Relaxed structures: P63/mmc Ta2AlC(0001) on P213 ZrOS(110)

11 cells of Ta2AlC(0001) on 2 of ZrOS(110), with [5-4-10] along [1-10]; the film is strained by +4.7% and −1.8% in the plane and −0.9% along its normal. The learned potential PET-MAD placed the film on the substrate, for up to three pairs of terminations. DFT then relaxed up to 6 Å on each side of the interface, with the rest of the substrate held and the rest of the film rigid, and the same atoms of each slab alone.

The interface (22 Al, 22 C, 40 O, 40 S, 44 Ta and 40 Zr atoms), relaxed in r2SCAN+rVV10:
208
Lattice="0 8.0724 0 -11.416 0 0 0 0 46.08" pbc="T T F"
S -6.292 6.307 6.666
S -0.584 6.307 6.666
S -11.142 2.587 7.159
S -5.434 2.587 7.159
O -9.07 5.165 7.437
O -3.362 5.165 7.437
Zr -6.689 0.52 7.685
Zr -0.981 0.52 7.685
O -8.203 1.991 7.978
O -2.495 1.991 7.978
Zr -7.566 4.045 7.997
Zr -1.858 4.045 7.997
Zr -10.346 5.971 8.709
Zr -4.638 5.971 8.709
O -10.777 8.054 8.707
O -5.069 8.054 8.707
Zr -9.594 1.511 9.412
Zr -3.886 1.511 9.412
O -6.249 4.804 9.374
O -0.541 4.804 9.374
S -8.102 7.425 9.463
S -2.394 7.425 9.463
S -9.03 4.021 10.107
S -3.322 4.021 10.107
S -6.206 2.026 10.714
S -0.498 2.026 10.714
O -9.108 1.268 11.428
O -3.4 1.268 11.428
Zr -6.712 4.633 11.421
Zr -1.004 4.633 11.421
S -10.937 6.715 11.423
S -5.229 6.715 11.423
Zr -7.54 0 11.997
Zr -1.832 0 11.997
O -8.022 6.054 12.188
O -2.314 6.054 12.188
O -10.876 4.036 12.679
O -5.168 4.036 12.679
Zr -10.394 2.018 12.87
Zr -4.686 2.018 12.87
O -6.248 0.764 13.442
O -0.54 0.764 13.442
S -8.089 3.367 13.442
S -2.381 3.367 13.442
Zr -9.584 5.482 13.442
Zr -3.876 5.482 13.442
S -9.035 0 14.111
S -3.327 0 14.111
S -6.181 6.054 14.792
S -0.473 6.054 14.792
Zr -6.73 0.572 15.461
Zr -1.022 0.572 15.461
S -10.943 2.687 15.461
S -5.235 2.687 15.461
O -9.102 5.291 15.461
O -3.394 5.291 15.461
Zr -7.54 4.036 16.033
Zr -1.832 4.036 16.033
O -8.022 2.018 16.224
O -2.314 2.018 16.224
O -10.876 0 16.715
O -5.168 0 16.715
Zr -10.394 6.054 16.906
Zr -4.686 6.054 16.906
Zr -9.584 1.446 17.479
Zr -3.876 1.446 17.479
O -6.248 4.8 17.479
O -0.54 4.8 17.479
S -8.089 7.404 17.479
S -2.381 7.404 17.479
S -9.035 4.036 18.147
S -3.327 4.036 18.147
S -6.181 2.018 18.828
S -0.473 2.018 18.828
O -9.102 1.254 19.497
O -3.394 1.254 19.497
Zr -6.73 4.609 19.497
Zr -1.022 4.609 19.497
S -10.943 6.723 19.497
S -5.235 6.723 19.497
Zr -7.54 0 20.069
Zr -1.832 0 20.069
O -8.022 6.054 20.261
O -2.314 6.054 20.261
O -10.876 4.036 20.751
O -5.168 4.036 20.751
Zr -10.384 2.046 20.916
Zr -4.666 2.055 20.916
O -6.21 0.752 21.444
O -0.523 0.777 21.485
S -8.099 3.364 21.517
S -2.377 3.38 21.549
Zr -9.574 5.477 21.569
Zr -3.848 5.457 21.598
S -9.025 0.014 22.202
S -3.329 8.068 22.236
S -6.196 5.992 22.813
S -0.525 6.02 22.887
Zr -6.715 0.586 23.402
Zr -1.053 0.656 23.461
S -5.216 2.665 23.456
S -10.963 2.804 23.485
O -9.072 5.339 23.604
O -3.369 5.283 23.705
Zr -7.472 4.062 24.1
O -7.877 1.996 24.31
O -2.216 2.107 24.329
Zr -1.758 4.109 24.281
O -10.893 0.038 24.563
O -5.327 7.957 24.686
Zr -10.463 6.161 25.024
Zr -4.806 5.986 25.092
Zr -3.874 1.191 25.305
Zr -9.637 1.511 25.301
O -6.462 4.971 25.644
O -0.621 4.992 25.798
S -2.034 7.582 25.978
S -8.375 7.368 26.097
S -4.074 3.601 26.152
S -9.125 3.87 26.157
Ta -5.752 4.81 27.816
Ta -0.57 6.262 27.777
Ta -1.536 1.124 27.9
Ta -10.923 3.291 27.898
Ta -8.901 5.564 27.941
Ta -3.66 7.036 27.883
Ta -6.747 7.823 27.945
Ta -9.878 0.377 27.952
Ta -4.695 1.924 27.988
Ta -7.833 2.638 27.97
Ta -2.58 4.067 27.992
C -2.931 2.344 29.147
C -0.835 4.554 29.106
C -4.015 5.297 29.086
C -7.115 6.061 29.073
C -10.247 6.736 29.146
C -1.896 7.487 29.113
C -5.013 0.166 29.161
C -8.148 0.887 29.16
C -11.252 1.622 29.16
C -6.089 3.137 29.16
C -9.215 3.815 29.166
Ta -2.247 5.775 30.348
Ta -5.372 6.492 30.341
Ta -3.29 0.624 30.373
Ta -6.404 1.386 30.389
Ta -9.524 2.095 30.396
Ta -1.218 2.837 30.387
Ta -4.332 3.591 30.388
Ta -7.447 4.326 30.357
Ta -10.577 5.029 30.373
Ta -8.476 7.234 30.397
Ta -0.187 7.955 30.37
Al -9.852 0.344 32.583
Al -1.55 1.078 32.583
Al -4.663 1.812 32.583
Al -7.777 2.545 32.583
Al -10.89 3.279 32.583
Al -2.587 4.013 32.583
Al -5.701 4.747 32.583
Al -8.814 5.481 32.583
Al -0.512 6.215 32.583
Al -3.625 6.949 32.583
Al -6.739 7.682 32.583
Ta -3.291 0.614 34.791
Ta -6.405 1.348 34.791
Ta -9.518 2.082 34.791
Ta -1.216 2.816 34.791
Ta -4.329 3.55 34.791
Ta -7.443 4.283 34.791
Ta -10.556 5.017 34.791
Ta -2.254 5.751 34.791
Ta -5.367 6.485 34.791
Ta -8.48 7.219 34.791
Ta -0.178 7.953 34.791
C -5.021 0.136 36.036
C -8.134 0.87 36.036
C -11.248 1.604 36.036
C -2.945 2.337 36.036
C -6.059 3.071 36.036
C -9.172 3.805 36.036
C -0.87 4.539 36.036
C -3.983 5.273 36.036
C -7.097 6.007 36.036
C -10.21 6.741 36.036
C -1.907 7.474 36.036
Ta -9.87 0.394 37.269
Ta -1.568 1.128 37.269
Ta -4.681 1.862 37.269
Ta -7.795 2.596 37.269
Ta -10.908 3.329 37.269
Ta -2.606 4.063 37.269
Ta -5.719 4.797 37.269
Ta -8.832 5.531 37.269
Ta -0.53 6.265 37.269
Ta -3.643 6.999 37.269
Ta -6.757 7.733 37.269
Al -3.293 0.657 39.474
Al -6.406 1.391 39.474
Al -9.52 2.124 39.474
Al -1.217 2.858 39.474
Al -4.331 3.592 39.474
Al -7.444 4.326 39.474
Al -10.557 5.06 39.474
Al -2.255 5.794 39.474
Al -5.368 6.527 39.474
Al -8.482 7.261 39.474
Al -0.179 7.995 39.474

The strained slab of P63/mmc Ta2AlC(0001) alone (22 Al, 22 C and 44 Ta atoms), relaxed in r2SCAN+rVV10:
88
Lattice="0 8.0724 0 -11.416 0 0 0 0 25.6" pbc="T T F"
Ta -9.863 0.464 7.076
Ta -1.56 1.198 7.076
Ta -4.674 1.932 7.077
Ta -7.787 2.666 7.076
Ta -10.901 3.4 7.076
Ta -2.598 4.134 7.076
Ta -5.712 4.868 7.076
Ta -8.825 5.601 7.076
Ta -0.523 6.335 7.076
Ta -3.636 7.069 7.077
Ta -6.75 7.803 7.076
C -5.009 0.208 8.237
C -8.123 0.942 8.237
C -11.236 1.676 8.237
C -2.934 2.41 8.237
C -6.047 3.144 8.237
C -9.161 3.877 8.237
C -0.858 4.611 8.237
C -3.971 5.345 8.237
C -7.085 6.079 8.237
C -10.198 6.813 8.237
C -1.896 7.546 8.237
Ta -3.271 0.687 9.485
Ta -6.385 1.421 9.485
Ta -9.498 2.155 9.485
Ta -1.195 2.889 9.485
Ta -4.309 3.623 9.485
Ta -7.422 4.357 9.485
Ta -10.536 5.091 9.485
Ta -2.233 5.824 9.485
Ta -5.347 6.558 9.485
Ta -8.46 7.292 9.485
Ta -0.158 8.026 9.485
Al -9.839 0.396 11.701
Al -1.537 1.13 11.701
Al -4.65 1.863 11.701
Al -7.764 2.597 11.701
Al -10.877 3.331 11.701
Al -2.575 4.065 11.701
Al -5.688 4.799 11.701
Al -8.802 5.533 11.701
Al -0.499 6.266 11.701
Al -3.612 7 11.701
Al -6.726 7.734 11.701
Ta -3.278 0.666 13.909
Ta -6.392 1.4 13.909
Ta -9.505 2.134 13.909
Ta -1.203 2.867 13.909
Ta -4.316 3.601 13.909
Ta -7.43 4.335 13.909
Ta -10.543 5.069 13.909
Ta -2.241 5.803 13.909
Ta -5.354 6.537 13.909
Ta -8.468 7.271 13.909
Ta -0.165 8.004 13.909
C -5.008 0.188 15.154
C -8.122 0.921 15.154
C -11.235 1.655 15.154
C -2.933 2.389 15.154
C -6.046 3.123 15.154
C -9.159 3.857 15.154
C -0.857 4.591 15.154
C -3.97 5.325 15.154
C -7.084 6.058 15.154
C -10.197 6.792 15.154
C -1.895 7.526 15.154
Ta -9.857 0.446 16.387
Ta -1.555 1.18 16.387
Ta -4.668 1.914 16.387
Ta -7.782 2.647 16.387
Ta -10.895 3.381 16.387
Ta -2.593 4.115 16.387
Ta -5.706 4.849 16.387
Ta -8.819 5.583 16.387
Ta -0.517 6.317 16.387
Ta -3.63 7.051 16.387
Ta -6.744 7.784 16.387
Al -3.28 0.708 18.592
Al -6.393 1.442 18.592
Al -9.507 2.176 18.592
Al -1.204 2.91 18.592
Al -4.318 3.644 18.592
Al -7.431 4.378 18.592
Al -10.545 5.112 18.592
Al -2.242 5.845 18.592
Al -5.356 6.579 18.592
Al -8.469 7.313 18.592
Al -0.166 8.047 18.592

The interface (22 Al, 22 C, 40 O, 40 S, 44 Ta and 40 Zr atoms), relaxed in r2SCAN+rVV10:
208
Lattice="0 8.0724 0 -11.416 0 0 0 0 46.08" pbc="T T F"
S -6.292 6.307 6.676
S -0.584 6.307 6.676
S -11.142 2.587 7.169
S -5.434 2.587 7.169
O -9.07 5.165 7.447
O -3.362 5.165 7.447
Zr -6.689 0.52 7.695
Zr -0.981 0.52 7.695
O -8.203 1.991 7.988
O -2.495 1.991 7.988
Zr -7.566 4.045 8.007
Zr -1.858 4.045 8.007
Zr -10.346 5.971 8.719
Zr -4.638 5.971 8.719
O -10.777 8.054 8.717
O -5.069 8.054 8.717
Zr -9.594 1.511 9.422
Zr -3.886 1.511 9.422
O -6.249 4.804 9.384
O -0.541 4.804 9.384
S -8.102 7.425 9.473
S -2.394 7.425 9.473
S -9.03 4.021 10.116
S -3.322 4.021 10.116
S -6.206 2.026 10.724
S -0.498 2.026 10.724
O -9.108 1.268 11.438
O -3.4 1.268 11.438
Zr -6.712 4.633 11.431
Zr -1.004 4.633 11.431
S -10.937 6.715 11.433
S -5.229 6.715 11.433
Zr -7.54 0 12.007
Zr -1.832 0 12.007
O -8.022 6.054 12.198
O -2.314 6.054 12.198
O -10.876 4.036 12.688
O -5.168 4.036 12.688
Zr -10.394 2.018 12.88
Zr -4.686 2.018 12.88
O -6.248 0.764 13.452
O -0.54 0.764 13.452
S -8.089 3.367 13.452
S -2.381 3.367 13.452
Zr -9.584 5.482 13.452
Zr -3.876 5.482 13.452
S -9.035 0 14.121
S -3.327 0 14.121
S -6.181 6.054 14.802
S -0.473 6.054 14.802
Zr -6.73 0.572 15.47
Zr -1.022 0.572 15.47
S -10.943 2.687 15.47
S -5.235 2.687 15.47
O -9.102 5.291 15.47
O -3.394 5.291 15.47
Zr -7.54 4.036 16.043
Zr -1.832 4.036 16.043
O -8.022 2.018 16.234
O -2.314 2.018 16.234
O -10.876 0 16.725
O -5.168 0 16.725
Zr -10.394 6.054 16.916
Zr -4.686 6.054 16.916
Zr -9.584 1.446 17.488
Zr -3.876 1.446 17.488
O -6.248 4.8 17.488
O -0.54 4.8 17.488
S -8.089 7.404 17.488
S -2.381 7.404 17.488
S -9.035 4.036 18.157
S -3.327 4.036 18.157
S -6.181 2.018 18.838
S -0.473 2.018 18.838
O -9.102 1.254 19.507
O -3.394 1.254 19.507
Zr -6.73 4.609 19.507
Zr -1.022 4.609 19.507
S -10.943 6.723 19.507
S -5.235 6.723 19.507
Zr -7.54 0 20.079
Zr -1.832 0 20.079
O -8.022 6.054 20.27
O -2.314 6.054 20.27
O -10.876 4.036 20.761
O -5.168 4.036 20.761
Zr -10.397 2.023 20.933
Zr -4.673 2.039 20.94
O -0.532 0.739 21.518
O -6.236 0.776 21.498
S -8.085 3.381 21.54
S -2.374 3.361 21.53
Zr -3.867 5.472 21.537
Zr -9.572 5.467 21.557
S -9.047 0.013 22.212
S -3.334 0.013 22.213
S -0.5 6.001 22.901
S -6.192 6.062 22.881
Zr -6.749 0.639 23.49
Zr -1.051 0.556 23.524
S -10.96 2.7 23.475
S -5.223 2.752 23.524
O -3.399 5.311 23.524
O -9.082 5.307 23.588
Zr -7.433 4.136 24.183
Zr -1.816 4.078 24.174
O -7.924 2.117 24.285
O -2.209 2.041 24.371
O -5.253 0.035 24.709
O -10.952 8.034 24.783
Zr -10.453 5.995 25.043
Zr -4.697 6.139 24.994
Zr -9.638 1.45 25.268
Zr -3.932 1.423 25.442
S -2.341 7.34 25.633
S -8.134 7.531 25.655
O -0.572 4.629 25.796
O -6.35 5.115 25.841
S -9.138 3.946 26.04
S -3.562 4.022 26.021
Al -0.494 4.298 27.655
Al -6.582 5.239 27.701
Al -5.619 2.298 27.844
Al -7.722 0.223 27.881
Al -10.985 1.224 27.862
Al -10.023 6.322 27.93
Al -1.619 7.1 27.927
Al -4.674 7.678 27.907
Al -2.771 1.749 27.998
Al -8.716 3.177 28.049
Al -3.58 4.775 28.082
Ta -8.139 6.608 30.013
Ta -6.069 0.741 30.127
Ta -9.172 1.471 30.09
Ta -0.903 2.262 30.077
Ta -7.077 3.688 30.064
Ta -10.245 4.431 30.063
Ta -1.893 5.195 30.064
Ta -5.04 5.891 30.1
Ta -11.284 7.418 30.112
Ta -2.982 0.025 30.15
Ta -4.01 2.966 30.152
C -1.232 0.536 31.334
C -7.449 1.971 31.323
C -10.558 2.701 31.3
C -2.256 3.463 31.326
C -5.381 4.176 31.347
C -8.484 4.89 31.281
C -0.178 5.656 31.317
C -3.295 6.361 31.345
C -6.424 7.087 31.326
C -9.51 7.825 31.308
C -4.344 1.233 31.37
Ta -8.826 3.179 32.548
Ta -9.849 6.11 32.54
Ta -7.795 0.234 32.558
Ta -10.898 0.988 32.562
Ta -2.591 1.725 32.581
Ta -5.724 2.452 32.583
Ta -0.512 3.922 32.559
Ta -3.626 4.652 32.572
Ta -6.763 5.375 32.556
Ta -1.553 6.857 32.572
Ta -4.682 7.575 32.585
Al -6.045 0.69 34.775
Al -9.158 1.424 34.775
Al -0.856 2.158 34.775
Al -3.969 2.892 34.775
Al -7.083 3.625 34.775
Al -10.196 4.359 34.775
Al -1.893 5.093 34.775
Al -5.007 5.827 34.775
Al -8.12 6.561 34.775
Al -11.234 7.295 34.775
Al -2.931 8.029 34.775
Ta -7.789 0.229 36.975
Ta -10.903 0.963 36.975
Ta -2.6 1.697 36.975
Ta -5.713 2.43 36.975
Ta -8.827 3.164 36.975
Ta -0.524 3.898 36.975
Ta -3.638 4.632 36.975
Ta -6.751 5.366 36.975
Ta -9.865 6.1 36.975
Ta -1.562 6.834 36.975
Ta -4.676 7.567 36.975
C -1.222 0.489 38.203
C -4.335 1.223 38.203
C -7.449 1.957 38.203
C -10.562 2.691 38.203
C -2.26 3.425 38.203
C -5.373 4.159 38.203
C -8.487 4.893 38.203
C -0.184 5.627 38.203
C -3.298 6.36 38.203
C -6.411 7.094 38.203
C -9.524 7.828 38.203
Ta -2.95 0 39.466
Ta -6.063 0.734 39.466
Ta -9.177 1.468 39.466
Ta -0.874 2.201 39.466
Ta -3.987 2.935 39.466
Ta -7.101 3.669 39.466
Ta -10.214 4.403 39.466
Ta -1.912 5.137 39.466
Ta -5.025 5.871 39.466
Ta -8.139 6.604 39.466
Ta -11.252 7.338 39.466

The strained slab of P63/mmc Ta2AlC(0001) alone (22 Al, 22 C and 44 Ta atoms), relaxed in r2SCAN+rVV10:
88
Lattice="0 8.0724 0 -11.416 0 0 0 0 25.6" pbc="T T F"
Al -7.79 0.456 7.009
Al -10.902 1.189 7.009
Al -2.599 1.923 7.009
Al -5.714 2.657 7.01
Al -8.826 3.391 7.009
Al -0.525 4.125 7.01
Al -3.637 4.858 7.01
Al -6.751 5.593 7.009
Al -9.863 6.327 7.009
Al -1.563 7.061 7.01
Al -4.676 7.794 7.009
Ta -2.948 0.189 9.226
Ta -6.062 0.922 9.226
Ta -9.175 1.656 9.226
Ta -0.873 2.39 9.226
Ta -3.986 3.124 9.226
Ta -7.1 3.858 9.226
Ta -10.213 4.592 9.225
Ta -1.911 5.326 9.226
Ta -5.024 6.059 9.226
Ta -8.137 6.793 9.226
Ta -11.251 7.527 9.226
C -1.206 0.65 10.458
C -4.32 1.384 10.458
C -7.433 2.118 10.458
C -10.546 2.852 10.458
C -2.244 3.586 10.458
C -5.357 4.32 10.458
C -8.471 5.054 10.458
C -0.168 5.787 10.458
C -3.282 6.521 10.458
C -6.395 7.255 10.458
C -9.509 7.989 10.458
Ta -7.77 0.389 11.701
Ta -10.883 1.123 11.701
Ta -2.581 1.857 11.701
Ta -5.694 2.591 11.701
Ta -8.808 3.325 11.701
Ta -0.505 4.059 11.701
Ta -3.619 4.792 11.701
Ta -6.732 5.526 11.701
Ta -9.845 6.26 11.701
Ta -1.543 6.994 11.701
Ta -4.656 7.728 11.701
Al -2.921 0.111 13.903
Al -6.034 0.845 13.903
Al -9.148 1.579 13.903
Al -0.845 2.313 13.903
Al -3.959 3.047 13.903
Al -7.072 3.78 13.903
Al -10.186 4.514 13.903
Al -1.883 5.248 13.903
Al -4.997 5.982 13.903
Al -8.11 6.716 13.903
Al -11.223 7.45 13.903
Ta -7.779 0.384 16.103
Ta -10.892 1.118 16.103
Ta -2.59 1.851 16.103
Ta -5.703 2.585 16.103
Ta -8.817 3.319 16.103
Ta -0.514 4.053 16.103
Ta -3.627 4.787 16.103
Ta -6.741 5.521 16.103
Ta -9.854 6.255 16.103
Ta -1.552 6.989 16.103
Ta -4.665 7.722 16.103
C -1.212 0.644 17.331
C -4.325 1.378 17.331
C -7.438 2.112 17.331
C -10.552 2.846 17.331
C -2.249 3.58 17.331
C -5.363 4.314 17.331
C -8.476 5.048 17.331
C -0.174 5.781 17.331
C -3.287 6.515 17.331
C -6.401 7.249 17.331
C -9.514 7.983 17.331
Ta -2.939 0.155 18.594
Ta -6.053 0.888 18.594
Ta -9.166 1.622 18.594
Ta -0.864 2.356 18.594
Ta -3.977 3.09 18.594
Ta -7.091 3.824 18.594
Ta -10.204 4.558 18.594
Ta -1.901 5.292 18.594
Ta -5.015 6.026 18.594
Ta -8.128 6.759 18.594
Ta -11.242 7.493 18.594
